Relaxed structures from a DFT study of La on Mo's site at the coherent twin boundary on (112) in Mo (Im-3m)

They can include metastable forms and reference structures, such as a clean host or a free molecule. Learned potentials proposed many of the starting structures, and made any amorphous part.

A guest at one site (LaMo167), relaxed in r2SCAN with the slip held:
168
Lattice="0 -8.9119 0 8.1861 4.4559 0 0 0 36.1514" pbc="T T T"
Mo 0.901 -6.684 1.206
Mo 3.638 -6.684 1.203
Mo 0.909 -2.228 1.205
Mo 3.635 -2.228 1.205
Mo 6.36 -2.228 1.201
Mo 6.364 2.228 1.205
Mo 2.726 -4.455 2.484
Mo 8.184 -4.455 2.488
Mo 5.462 -4.449 2.483
Mo 2.726 -0.001 2.484
Mo 5.462 -0.007 2.483
Mo 8.184 -0.001 2.488
Mo 1.826 -6.684 3.76
Mo 1.819 -2.228 3.779
Mo 4.544 -2.228 3.789
Mo 7.284 -2.228 3.799
Mo 4.552 2.228 3.767
Mo 7.277 2.228 3.772
Mo 3.658 -4.461 5.032
Mo 3.658 0.005 5.032
Mo 6.367 -4.466 5.054
Mo 0.92 -4.448 5.052
Mo 0.92 -0.008 5.052
Mo 6.367 0.01 5.054
Mo 2.753 -6.684 6.293
Mo 8.158 -2.228 6.284
Mo 5.448 2.228 6.33
Mo 8.161 2.228 6.346
Mo 2.704 -2.228 6.37
Mo 5.432 -2.228 6.352
Mo 4.552 -4.459 7.607
Mo 7.232 -4.493 7.588
Mo 1.86 -4.397 7.559
Mo 1.86 -0.059 7.559
Mo 4.552 0.003 7.607
Mo 7.232 0.037 7.588
La 0.89 -6.684 8.986
Mo 3.727 -6.684 8.986
Mo 0.874 -2.228 8.986
Mo 3.632 -2.228 8.986
Mo 6.257 -2.228 8.986
Mo 6.352 2.228 8.986
Mo 4.552 -4.459 10.365
Mo 7.232 -4.493 10.384
Mo 1.86 -4.397 10.413
Mo 1.86 -0.059 10.413
Mo 4.552 0.003 10.365
Mo 7.232 0.037 10.384
Mo 2.704 -2.228 11.602
Mo 5.432 -2.228 11.62
Mo 5.448 2.228 11.642
Mo 8.161 2.228 11.626
Mo 2.753 -6.684 11.679
Mo 8.158 -2.228 11.688
Mo 3.658 -4.461 12.94
Mo 6.367 -4.466 12.918
Mo 0.92 -4.448 12.92
Mo 0.92 -0.008 12.92
Mo 3.658 0.005 12.94
Mo 6.367 0.01 12.918
Mo 1.826 -6.684 14.212
Mo 1.819 -2.228 14.193
Mo 4.544 -2.228 14.183
Mo 7.284 -2.228 14.173
Mo 4.552 2.228 14.205
Mo 7.277 2.228 14.199
Mo 2.726 -4.455 15.488
Mo 8.184 -4.455 15.484
Mo 5.462 -4.449 15.489
Mo 2.726 -0.001 15.488
Mo 5.462 -0.007 15.489
Mo 8.184 -0.001 15.484
Mo 0.901 -6.684 16.766
Mo 3.638 -6.684 16.769
Mo 0.909 -2.228 16.767
Mo 3.635 -2.228 16.767
Mo 6.36 -2.228 16.771
Mo 6.364 2.228 16.767
Mo 1.819 -4.455 18.05
Mo 4.546 -4.456 18.051
Mo 7.278 -4.456 18.051
Mo 1.819 0 18.05
Mo 4.546 0.001 18.051
Mo 7.278 0 18.051
Mo 0.001 -6.684 19.331
Mo 2.729 -6.684 19.329
Mo 0 -2.228 19.328
Mo 2.731 -2.228 19.328
Mo 5.46 -2.228 19.327
Mo 5.459 2.228 19.331
Mo 0.913 -4.455 20.613
Mo 3.642 -4.455 20.613
Mo 6.37 -4.455 20.613
Mo 0.913 -0.001 20.613
Mo 3.642 -0.001 20.613
Mo 6.37 -0.001 20.613
Mo 1.817 -6.684 21.899
Mo 1.816 -2.228 21.899
Mo 4.545 -2.228 21.9
Mo 7.275 -2.228 21.898
Mo 4.545 2.228 21.9
Mo 7.274 2.228 21.9
Mo 2.722 -4.457 23.177
Mo 5.451 -4.456 23.176
Mo 8.179 -4.456 23.176
Mo 2.722 0.001 23.177
Mo 5.451 0.001 23.176
Mo 8.179 0 23.176
Mo 0.919 -6.684 24.46
Mo 3.648 -6.684 24.459
Mo 0.92 -2.228 24.459
Mo 3.648 -2.228 24.458
Mo 6.377 -2.228 24.46
Mo 6.376 2.228 24.459
Mo 1.82 -4.456 25.709
Mo 4.548 -4.455 25.71
Mo 7.278 -4.456 25.709
Mo 1.82 0 25.709
Mo 4.548 0 25.71
Mo 7.278 0 25.709
Mo 0.016 -6.684 27.062
Mo 2.745 -6.684 27.062
Mo 0.016 -2.228 27.062
Mo 2.745 -2.228 27.062
Mo 5.475 -2.228 27.062
Mo 5.473 2.228 27.062
Mo 1.82 -4.456 28.414
Mo 4.548 -4.455 28.414
Mo 7.278 -4.456 28.414
Mo 1.82 0 28.414
Mo 4.548 0 28.414
Mo 7.278 0 28.414
Mo 0.919 -6.684 29.664
Mo 3.648 -6.684 29.664
Mo 0.92 -2.228 29.664
Mo 3.648 -2.228 29.665
Mo 6.377 -2.228 29.664
Mo 6.376 2.228 29.664
Mo 2.722 -4.457 30.947
Mo 5.451 -4.456 30.947
Mo 8.179 -4.456 30.948
Mo 2.722 0.001 30.947
Mo 5.451 0.001 30.947
Mo 8.179 0 30.948
Mo 1.817 -6.684 32.224
Mo 1.816 -2.228 32.224
Mo 4.545 -2.228 32.223
Mo 7.275 -2.228 32.225
Mo 4.545 2.228 32.223
Mo 7.274 2.228 32.223
Mo 0.913 -4.455 33.51
Mo 3.642 -4.455 33.51
Mo 6.37 -4.455 33.51
Mo 0.913 -0.001 33.51
Mo 3.642 -0.001 33.51
Mo 6.37 -0.001 33.51
Mo 0.001 -6.684 34.793
Mo 2.729 -6.684 34.794
Mo 0 -2.228 34.796
Mo 2.731 -2.228 34.795
Mo 5.46 -2.228 34.796
Mo 5.459 2.228 34.793
Mo 1.819 -4.455 36.073
Mo 4.546 -4.456 36.073
Mo 7.278 -4.456 36.073
Mo 1.819 0 36.073
Mo 4.546 0.001 36.073
Mo 7.278 0 36.073

A guest at one site (LaMo167), relaxed in r2SCAN with the slip held:
168
Lattice="0 -8.9119 0 8.1861 4.4559 0 0 0 36.1514" pbc="T T T"
Mo 0.909 -6.684 1.208
Mo 3.636 -6.684 1.203
Mo 0.909 -2.228 1.208
Mo 3.636 -2.228 1.203
Mo 6.372 -2.232 1.205
Mo 6.372 2.232 1.205
Mo 2.722 -4.456 2.491
Mo 5.446 -4.456 2.499
Mo 0.004 0 2.503
Mo 2.729 0 2.477
Mo 5.452 0 2.488
Mo 8.183 0 2.484
Mo 1.816 -6.678 3.777
Mo 1.816 -2.234 3.777
Mo 4.55 -2.226 3.768
Mo 7.265 -2.223 3.771
Mo 4.55 2.226 3.768
Mo 7.265 2.223 3.771
Mo 6.359 -4.456 5.048
Mo 0.886 0 5.024
Mo 3.652 0 5.035
Mo 6.375 0 5.039
Mo 0.899 -4.456 5.053
Mo 3.625 -4.456 5.071
Mo 2.728 -6.646 6.333
Mo 2.728 -2.266 6.333
Mo 5.431 -2.227 6.344
Mo 8.135 -2.198 6.33
Mo 5.431 2.227 6.344
Mo 8.135 2.198 6.33
Mo 1.831 -4.456 7.624
Mo 4.575 -4.456 7.603
Mo 7.192 -4.456 7.587
Mo 4.651 0 7.593
Mo 7.251 0 7.596
La 1.841 0 7.795
Mo 0.865 -6.57 9.031
Mo 3.671 -6.608 9.049
Mo 0.865 -2.342 9.031
Mo 3.671 -2.303 9.049
Mo 6.356 -2.231 8.999
Mo 6.356 2.231 8.999
Mo 4.561 -4.456 10.343
Mo 7.321 -4.456 10.339
Mo 4.554 0 10.343
Mo 1.819 -4.456 10.379
Mo 7.282 0 10.359
Mo 1.852 0 10.515
Mo 2.74 -6.666 11.637
Mo 2.74 -2.246 11.637
Mo 5.468 -2.227 11.624
Mo 8.175 -2.223 11.629
Mo 5.468 2.227 11.624
Mo 8.175 2.223 11.629
Mo 0.914 -4.456 12.915
Mo 3.654 -4.456 12.908
Mo 6.377 -4.456 12.904
Mo 0.922 0 12.909
Mo 3.669 0 12.925
Mo 6.371 0 12.908
Mo 1.829 -6.682 14.192
Mo 1.829 -2.23 14.192
Mo 4.557 -2.229 14.191
Mo 7.286 -2.232 14.189
Mo 4.557 2.229 14.191
Mo 7.286 2.232 14.189
Mo 2.729 -4.456 15.478
Mo 5.458 -4.456 15.475
Mo 8.182 -4.456 15.485
Mo 2.727 0 15.477
Mo 5.462 0 15.479
Mo 8.184 0 15.475
Mo 0.909 -6.683 16.763
Mo 3.639 -6.684 16.76
Mo 0.909 -2.229 16.763
Mo 3.639 -2.228 16.76
Mo 6.366 -2.227 16.762
Mo 6.366 2.227 16.762
Mo 1.818 -4.456 18.04
Mo 4.548 -4.456 18.043
Mo 7.277 -4.456 18.04
Mo 1.82 0 18.044
Mo 4.545 0 18.042
Mo 7.274 0 18.043
Mo 2.727 -6.684 19.325
Mo 2.727 -2.228 19.325
Mo 5.456 -2.229 19.324
Mo 8.184 -2.228 19.324
Mo 5.456 2.229 19.324
Mo 8.184 2.228 19.324
Mo 0.908 -4.456 20.607
Mo 3.635 -4.456 20.607
Mo 6.365 -4.456 20.609
Mo 0.907 0 20.606
Mo 3.637 0 20.608
Mo 6.364 0 20.607
Mo 1.809 -6.684 21.895
Mo 1.809 -2.228 21.895
Mo 4.538 -2.228 21.896
Mo 7.268 -2.228 21.895
Mo 4.538 2.228 21.896
Mo 7.268 2.228 21.895
Mo 2.713 -4.456 23.171
Mo 5.442 -4.456 23.17
Mo 8.171 -4.456 23.172
Mo 2.713 0 23.171
Mo 5.443 0 23.172
Mo 8.17 0 23.171
Mo 0.909 -6.684 24.456
Mo 3.638 -6.684 24.454
Mo 0.909 -2.228 24.456
Mo 3.638 -2.228 24.454
Mo 6.366 -2.228 24.455
Mo 6.366 2.228 24.455
Mo 1.808 -4.456 25.706
Mo 4.536 -4.456 25.706
Mo 7.263 -4.456 25.705
Mo 1.807 0 25.706
Mo 4.534 0 25.706
Mo 7.264 0 25.707
Mo 0.007 -6.684 27.059
Mo 2.736 -6.684 27.06
Mo 0.007 -2.228 27.059
Mo 2.736 -2.228 27.06
Mo 5.465 -2.228 27.059
Mo 5.465 2.228 27.059
Mo 1.82 -4.456 28.411
Mo 4.55 -4.456 28.411
Mo 7.279 -4.456 28.411
Mo 1.821 0 28.412
Mo 4.553 0 28.41
Mo 7.279 0 28.412
Mo 0.922 -6.684 29.664
Mo 3.651 -6.684 29.662
Mo 0.922 -2.228 29.664
Mo 3.651 -2.228 29.662
Mo 6.379 -2.229 29.664
Mo 6.379 2.229 29.664
Mo 2.727 -4.456 30.948
Mo 5.455 -4.456 30.947
Mo 2.728 0 30.946
Mo 5.455 0 30.947
Mo 8.184 0 30.947
Mo 8.185 4.456 30.948
Mo 1.822 -6.684 32.223
Mo 1.822 -2.228 32.223
Mo 4.551 -2.228 32.224
Mo 7.278 -2.228 32.223
Mo 4.551 2.228 32.224
Mo 7.278 2.228 32.223
Mo 0.917 -4.456 33.512
Mo 3.646 -4.456 33.51
Mo 6.376 -4.456 33.51
Mo 0.917 0 33.508
Mo 3.644 0 33.51
Mo 6.375 0 33.509
Mo 0.007 -6.684 34.793
Mo 2.733 -6.684 34.794
Mo 0.007 -2.228 34.793
Mo 2.733 -2.227 34.794
Mo 5.461 -2.227 34.792
Mo 5.461 2.227 34.792
Mo 1.823 -4.456 36.075
Mo 4.551 -4.456 36.076
Mo 7.276 -4.456 36.073
Mo 1.82 0 36.079
Mo 4.552 0 36.074
Mo 7.278 0 36.075

A guest at one site (LaMo167), relaxed in r2SCAN with the slip held:
168
Lattice="0 -8.9119 0 8.1861 4.4559 0 0 0 36.1514" pbc="T T T"
Mo 0.904 -6.684 1.197
Mo 3.636 -6.684 1.205
Mo 0.902 -2.228 1.21
Mo 3.625 -2.228 1.22
Mo 6.368 -2.228 1.222
Mo 6.361 2.228 1.207
Mo 2.732 -4.455 2.483
Mo 5.448 -4.459 2.487
Mo 0.001 -4.448 2.494
Mo 0.001 -0.008 2.494
Mo 2.732 -0.001 2.483
Mo 5.448 0.003 2.487
Mo 1.862 -6.684 3.744
Mo 1.819 -2.228 3.802
Mo 4.549 -2.228 3.783
Mo 7.271 -2.228 3.755
Mo 4.552 2.228 3.777
Mo 7.272 2.228 3.779
Mo 6.34 -4.508 5.044
Mo 6.34 0.052 5.044
Mo 3.651 -4.452 5.07
Mo 0.942 -4.41 5.054
Mo 0.942 -0.046 5.054
Mo 3.651 -0.004 5.07
Mo 2.783 -6.684 6.368
Mo 0.02 -2.228 6.375
Mo 2.766 -2.228 6.368
Mo 5.422 -2.228 6.375
La 8.184 -2.228 6.438
Mo 5.442 2.228 6.371
Mo 4.591 -4.454 7.641
Mo 4.591 -0.002 7.641
Mo 7.296 -4.514 7.66
Mo 1.926 -4.397 7.671
Mo 1.926 -0.059 7.671
Mo 7.296 0.058 7.66
Mo 3.635 -6.684 9.012
Mo 0.903 -2.228 9.024
Mo 3.621 -2.228 9.027
Mo 6.366 2.228 8.984
Mo 0.913 -6.684 9.052
Mo 6.304 -2.228 9.098
Mo 1.798 -4.454 10.374
Mo 4.523 -4.47 10.361
Mo 7.26 -4.454 10.378
Mo 1.798 -0.002 10.374
Mo 4.523 0.014 10.361
Mo 7.26 -0.002 10.378
Mo 2.709 -6.684 11.621
Mo 2.711 -2.228 11.617
Mo 5.441 -2.228 11.612
Mo 8.174 -2.228 11.638
Mo 5.44 2.228 11.617
Mo 8.161 2.228 11.623
Mo 0.91 -4.455 12.907
Mo 3.638 -4.456 12.906
Mo 6.365 -4.454 12.902
Mo 0.91 0 12.907
Mo 3.638 0 12.906
Mo 6.365 -0.002 12.902
Mo 1.819 -6.684 14.186
Mo 1.817 -2.228 14.184
Mo 4.546 -2.228 14.184
Mo 7.272 -2.228 14.183
Mo 4.545 2.228 14.181
Mo 7.274 2.228 14.183
Mo 2.726 -4.456 15.471
Mo 5.454 -4.457 15.471
Mo 8.181 -4.457 15.471
Mo 2.726 0 15.471
Mo 5.454 0.001 15.471
Mo 8.181 0.001 15.471
Mo 0.91 -6.684 16.754
Mo 3.638 -6.684 16.755
Mo 0.91 -2.228 16.753
Mo 3.638 -2.228 16.755
Mo 6.367 -2.228 16.757
Mo 6.366 2.228 16.754
Mo 1.823 -4.456 18.036
Mo 4.551 -4.456 18.035
Mo 7.281 -4.456 18.037
Mo 1.823 0 18.036
Mo 4.551 0 18.035
Mo 7.281 0 18.037
Mo 0.007 -6.684 19.318
Mo 2.735 -6.684 19.318
Mo 0.006 -2.228 19.317
Mo 2.734 -2.228 19.318
Mo 5.464 -2.228 19.316
Mo 5.464 2.228 19.317
Mo 0.918 -4.456 20.602
Mo 3.647 -4.456 20.603
Mo 6.375 -4.456 20.602
Mo 0.918 0 20.602
Mo 3.647 0 20.603
Mo 6.375 0 20.602
Mo 1.823 -6.684 21.89
Mo 1.823 -2.228 21.89
Mo 4.551 -2.228 21.89
Mo 7.28 -2.228 21.889
Mo 4.551 2.228 21.89
Mo 7.28 2.228 21.89
Mo 0 -4.456 23.166
Mo 2.729 -4.456 23.167
Mo 5.458 -4.456 23.167
Mo 0 0 23.166
Mo 2.729 0 23.167
Mo 5.458 0 23.167
Mo 0.925 -6.684 24.45
Mo 3.654 -6.684 24.45
Mo 0.925 -2.228 24.451
Mo 3.654 -2.228 24.45
Mo 6.383 -2.228 24.451
Mo 6.383 2.228 24.451
Mo 1.827 -4.456 25.702
Mo 4.555 -4.456 25.703
Mo 7.285 -4.456 25.704
Mo 1.827 0.001 25.702
Mo 4.555 0 25.703
Mo 7.285 0 25.704
Mo 0.014 -6.684 27.055
Mo 2.744 -6.684 27.055
Mo 0.015 -2.228 27.054
Mo 2.744 -2.228 27.056
Mo 5.472 -2.228 27.054
Mo 5.472 2.228 27.054
Mo 1.806 -4.456 28.408
Mo 4.535 -4.456 28.41
Mo 7.263 -4.456 28.41
Mo 1.806 0 28.408
Mo 4.535 0 28.41
Mo 7.263 0 28.41
Mo 0.908 -6.684 29.66
Mo 3.636 -6.684 29.66
Mo 0.907 -2.228 29.661
Mo 3.635 -2.228 29.66
Mo 6.365 -2.228 29.662
Mo 6.365 2.228 29.66
Mo 2.71 -4.455 30.945
Mo 5.438 -4.455 30.945
Mo 8.168 -4.456 30.945
Mo 2.71 -0.001 30.945
Mo 5.438 0 30.945
Mo 8.168 0 30.945
Mo 1.804 -6.684 32.222
Mo 1.805 -2.228 32.223
Mo 4.535 -2.228 32.223
Mo 7.262 -2.228 32.221
Mo 4.534 2.228 32.222
Mo 7.262 2.228 32.224
Mo 0.9 -4.457 33.509
Mo 3.629 -4.456 33.509
Mo 6.36 -4.455 33.509
Mo 0.9 0.001 33.509
Mo 3.629 0.001 33.509
Mo 6.36 -0.001 33.509
Mo 2.72 -6.684 34.793
Mo 2.72 -2.228 34.793
Mo 5.446 -2.228 34.792
Mo 8.175 -2.228 34.796
Mo 5.447 2.228 34.793
Mo 8.178 2.228 34.795
Mo 1.812 -4.456 36.074
Mo 4.544 -4.452 36.076
Mo 7.27 -4.456 36.078
Mo 1.812 0 36.074
Mo 4.544 -0.003 36.076
Mo 7.27 0 36.078

A guest at one site (LaMo167), relaxed in r2SCAN with the slip held:
168
Lattice="0 -8.9119 0 8.1861 4.4559 0 0 0 36.1514" pbc="T T T"
La 0.912 -6.684 1.232
Mo 3.691 -6.684 1.23
Mo 0.909 -2.228 1.233
Mo 3.663 -2.228 1.234
Mo 6.316 -2.228 1.233
Mo 6.342 2.228 1.231
Mo 5.464 -4.457 2.538
Mo 5.464 0.001 2.538
Mo 2.782 -4.403 2.565
Mo 2.782 -0.053 2.565
Mo 8.168 0.05 2.551
Mo 8.168 4.406 2.551
Mo 1.838 -2.228 3.836
Mo 4.559 -2.228 3.844
Mo 4.566 2.228 3.83
Mo 7.293 2.228 3.813
Mo 1.844 -6.684 3.875
Mo 7.245 -2.228 3.892
Mo 6.376 -4.459 5.126
Mo 0.922 -4.446 5.117
Mo 3.661 -4.45 5.122
Mo 0.922 -0.01 5.117
Mo 3.661 -0.006 5.122
Mo 6.376 0.003 5.126
Mo 2.725 -6.684 6.384
Mo 0.001 -2.228 6.399
Mo 2.73 -2.228 6.405
Mo 5.452 -2.228 6.411
Mo 8.182 -2.228 6.415
Mo 5.464 2.228 6.388
Mo 1.826 -4.456 7.651
Mo 4.553 -4.461 7.656
Mo 7.284 -4.457 7.658
Mo 1.826 0.001 7.651
Mo 4.553 0.005 7.656
Mo 7.284 0.001 7.658
Mo 0.905 -6.684 9.003
Mo 3.633 -6.684 9.011
Mo 0.898 -2.228 9.007
Mo 3.625 -2.228 9.009
Mo 6.356 -2.228 9.01
Mo 6.356 2.228 9.01
Mo 1.824 -4.456 10.361
Mo 4.553 -4.456 10.364
Mo 7.282 -4.456 10.362
Mo 1.824 0 10.361
Mo 4.553 0 10.364
Mo 7.282 0 10.362
Mo 2.724 -6.684 11.611
Mo 2.723 -2.228 11.611
Mo 5.452 -2.228 11.614
Mo 8.181 -2.228 11.613
Mo 5.453 2.228 11.614
Mo 8.181 2.228 11.613
Mo 0.92 -4.456 12.897
Mo 3.649 -4.456 12.897
Mo 6.378 -4.456 12.897
Mo 0.92 0 12.897
Mo 3.649 0 12.897
Mo 6.378 0 12.897
Mo 1.825 -6.684 14.173
Mo 1.825 -2.228 14.173
Mo 4.553 -2.228 14.173
Mo 7.282 -2.228 14.173
Mo 4.553 2.228 14.173
Mo 7.282 2.228 14.173
Mo 0 -4.456 15.462
Mo 2.728 -4.456 15.461
Mo 5.457 -4.456 15.461
Mo 0 0 15.462
Mo 2.728 0 15.461
Mo 5.457 0 15.461
Mo 0.909 -6.684 16.745
Mo 3.638 -6.684 16.745
Mo 0.909 -2.228 16.745
Mo 3.638 -2.228 16.745
Mo 6.367 -2.228 16.745
Mo 6.367 2.228 16.745
Mo 1.819 -4.456 18.027
Mo 4.548 -4.456 18.027
Mo 7.277 -4.456 18.027
Mo 1.819 0 18.027
Mo 4.548 0 18.027
Mo 7.277 0 18.027
Mo 0.001 -6.684 19.309
Mo 2.729 -6.684 19.309
Mo 0.001 -2.228 19.309
Mo 2.729 -2.228 19.308
Mo 5.458 -2.228 19.308
Mo 5.458 2.228 19.309
Mo 0.911 -4.456 20.592
Mo 3.639 -4.456 20.592
Mo 6.368 -4.456 20.592
Mo 0.911 0 20.592
Mo 3.639 0 20.592
Mo 6.368 0 20.592
Mo 1.814 -6.684 21.881
Mo 1.814 -2.228 21.881
Mo 4.543 -2.228 21.88
Mo 7.271 -2.228 21.88
Mo 4.542 2.228 21.88
Mo 7.272 2.228 21.88
Mo 2.718 -4.456 23.157
Mo 5.447 -4.456 23.157
Mo 8.175 -4.456 23.157
Mo 2.718 0 23.157
Mo 5.447 0 23.157
Mo 8.175 0 23.157
Mo 0.914 -6.684 24.441
Mo 3.643 -6.684 24.441
Mo 0.914 -2.228 24.441
Mo 3.643 -2.228 24.441
Mo 6.371 -2.228 24.442
Mo 6.372 2.228 24.441
Mo 1.813 -4.455 25.692
Mo 4.541 -4.456 25.692
Mo 7.27 -4.456 25.692
Mo 1.813 -0.001 25.692
Mo 4.541 0 25.692
Mo 7.27 0 25.692
Mo 0.009 -6.684 27.043
Mo 2.736 -6.684 27.045
Mo 0.01 -2.228 27.048
Mo 2.74 -2.228 27.046
Mo 5.468 -2.228 27.046
Mo 5.466 2.228 27.045
Mo 1.811 -4.457 28.397
Mo 4.542 -4.458 28.397
Mo 7.271 -4.455 28.398
Mo 1.811 0.001 28.397
Mo 4.542 0.002 28.397
Mo 7.271 -0.001 28.398
Mo 3.641 -6.684 29.649
Mo 3.639 -2.228 29.649
Mo 6.366 -2.228 29.647
Mo 6.37 2.228 29.649
Mo 0.908 -6.684 29.653
Mo 0.913 -2.228 29.651
Mo 2.716 -4.455 30.931
Mo 5.448 -4.451 30.933
Mo 8.175 -4.456 30.936
Mo 2.716 -0.001 30.931
Mo 5.448 -0.005 30.933
Mo 8.175 0 30.936
Mo 1.813 -6.684 32.198
Mo 1.809 -2.228 32.215
Mo 4.532 -2.228 32.224
Mo 7.272 -2.228 32.23
Mo 4.545 2.228 32.203
Mo 7.267 2.228 32.21
Mo 3.641 -4.455 33.491
Mo 6.356 -4.462 33.495
Mo 0.909 -4.446 33.498
Mo 0.909 -0.01 33.498
Mo 3.641 -0.001 33.491
Mo 6.356 0.006 33.495
Mo 2.768 -6.684 34.732
Mo 8.168 -2.228 34.744
Mo 2.717 -2.228 34.812
Mo 5.445 -2.228 34.793
Mo 5.451 2.228 34.781
Mo 8.173 2.228 34.787
Mo 4.542 -4.454 36.081
Mo 7.225 -4.508 36.055
Mo 1.836 -4.406 36.066
Mo 1.836 -0.05 36.066
Mo 4.542 -0.002 36.081
Mo 7.225 0.052 36.055

A guest at one site (LaMo167), relaxed in r2SCAN with the slip held:
168
Lattice="0 -8.9119 0 8.1861 4.4559 0 0 0 36.1514" pbc="T T T"
Mo 0.895 -6.635 1.265
Mo 3.691 -6.632 1.278
Mo 0.895 -2.277 1.265
Mo 3.691 -2.28 1.278
Mo 6.373 -2.227 1.252
Mo 6.373 2.227 1.252
Mo 0.011 -4.456 2.523
Mo 2.744 -4.456 2.547
Mo 5.471 0 2.541
Mo 5.464 -4.456 2.554
Mo 8.149 -4.456 2.603
Mo 2.749 0 2.588
Mo 1.827 -6.675 3.839
Mo 1.827 -2.237 3.839
Mo 4.566 -2.233 3.843
Mo 7.282 -2.226 3.847
Mo 4.566 2.233 3.843
Mo 7.282 2.226 3.847
Mo 0.928 -4.456 5.112
Mo 3.654 -4.456 5.117
Mo 6.379 -4.456 5.123
Mo 0.924 0 5.127
Mo 3.651 0 5.098
Mo 6.39 0 5.104
Mo 2.727 -6.683 6.399
Mo 2.727 -2.229 6.399
Mo 5.453 -2.224 6.4
Mo 8.185 -2.228 6.405
Mo 5.453 2.224 6.4
Mo 8.185 2.228 6.405
Mo 1.836 0 7.649
Mo 1.825 -4.456 7.653
Mo 4.557 -4.456 7.653
Mo 7.283 -4.456 7.653
Mo 4.56 0 7.655
Mo 7.284 0 7.651
Mo 0.903 -6.686 9.006
Mo 3.629 -6.685 9.008
Mo 0.903 -2.226 9.006
Mo 3.629 -2.227 9.008
Mo 6.359 -2.228 9.008
Mo 6.359 2.228 9.008
Mo 1.827 -4.456 10.36
Mo 4.554 -4.456 10.358
Mo 7.283 -4.456 10.36
Mo 1.825 0 10.36
Mo 4.555 0 10.36
Mo 7.285 0 10.358
Mo 2.726 -6.685 11.61
Mo 2.726 -2.227 11.61
Mo 5.454 -2.228 11.61
Mo 8.182 -2.227 11.61
Mo 5.454 2.228 11.61
Mo 8.182 2.227 11.61
Mo 0.921 -4.456 12.894
Mo 3.65 -4.456 12.894
Mo 6.379 -4.456 12.894
Mo 0.921 0 12.895
Mo 3.65 0 12.895
Mo 6.378 0 12.894
Mo 1.825 -6.684 14.171
Mo 1.825 -2.228 14.171
Mo 4.554 -2.228 14.171
Mo 7.283 -2.228 14.171
Mo 4.554 2.228 14.171
Mo 7.283 2.228 14.171
Mo 0 -4.456 15.458
Mo 2.728 -4.456 15.459
Mo 5.457 -4.456 15.459
Mo 0 0 15.458
Mo 2.728 0 15.459
Mo 5.457 0 15.459
Mo 0.909 -6.684 16.742
Mo 3.638 -6.684 16.742
Mo 0.909 -2.228 16.742
Mo 3.638 -2.228 16.742
Mo 6.367 -2.228 16.742
Mo 6.367 2.228 16.742
Mo 1.819 -4.456 18.024
Mo 4.548 -4.456 18.024
Mo 7.276 -4.456 18.024
Mo 1.819 0 18.024
Mo 4.548 0 18.024
Mo 7.277 0 18.024
Mo 0 -6.684 19.305
Mo 2.729 -6.684 19.305
Mo 0 -2.228 19.305
Mo 2.729 -2.228 19.305
Mo 5.458 -2.228 19.305
Mo 5.458 2.228 19.305
Mo 0.91 -4.456 20.589
Mo 3.639 -4.456 20.589
Mo 6.367 -4.456 20.589
Mo 0.91 0 20.589
Mo 3.639 0 20.589
Mo 6.368 0 20.589
Mo 1.813 -6.684 21.877
Mo 1.813 -2.228 21.877
Mo 4.542 -2.228 21.877
Mo 7.27 -2.228 21.877
Mo 4.542 2.228 21.877
Mo 7.27 2.228 21.877
Mo 2.717 -4.456 23.153
Mo 5.446 -4.456 23.153
Mo 8.175 -4.456 23.153
Mo 2.717 0 23.153
Mo 5.446 0 23.154
Mo 8.174 0 23.154
Mo 0.913 -6.685 24.437
Mo 3.642 -6.683 24.438
Mo 0.913 -2.227 24.437
Mo 3.642 -2.229 24.438
Mo 6.37 -2.228 24.438
Mo 6.37 2.228 24.438
Mo 1.811 -4.456 25.688
Mo 4.54 -4.456 25.69
Mo 7.269 -4.456 25.688
Mo 1.814 0 25.688
Mo 4.541 0 25.688
Mo 7.271 0 25.69
Mo 0.009 -6.685 27.04
Mo 2.735 -6.686 27.042
Mo 0.009 -2.227 27.04
Mo 2.735 -2.226 27.042
Mo 5.466 -2.228 27.04
Mo 5.466 2.228 27.04
Mo 1.814 -4.456 28.395
Mo 4.54 -4.456 28.397
Mo 7.265 -4.456 28.392
Mo 1.802 0 28.399
Mo 4.542 0 28.395
Mo 7.268 0 28.395
Mo 0.911 -6.683 29.649
Mo 3.639 -6.684 29.643
Mo 0.911 -2.229 29.649
Mo 3.639 -2.228 29.643
Mo 6.372 -2.232 29.648
Mo 6.372 2.232 29.648
Mo 2.71 -4.456 30.936
Mo 5.434 -4.456 30.944
Mo 8.173 -4.456 30.95
Mo 2.714 0 30.921
Mo 5.446 0 30.924
Mo 8.171 0 30.93
Mo 1.812 -6.675 32.208
Mo 1.812 -2.237 32.208
Mo 4.543 -2.23 32.201
Mo 7.259 -2.223 32.205
Mo 4.543 2.23 32.201
Mo 7.259 2.223 32.205
Mo 3.675 0 33.445
Mo 0.895 -4.456 33.5
Mo 3.627 -4.456 33.525
Mo 6.353 -4.456 33.507
Mo 0.89 0 33.46
Mo 6.36 0 33.494
Mo 2.744 -6.635 34.783
Mo 2.744 -2.277 34.783
Mo 5.451 -2.229 34.796
Mo 8.133 -2.176 34.77
Mo 5.451 2.229 34.796
Mo 8.133 2.176 34.77
Mo 1.819 -4.456 36.1
Mo 4.572 -4.456 36.1
Mo 7.227 -4.456 36.101
La 1.819 0 36.1
Mo 4.597 0 36.098
Mo 7.253 0 36.099
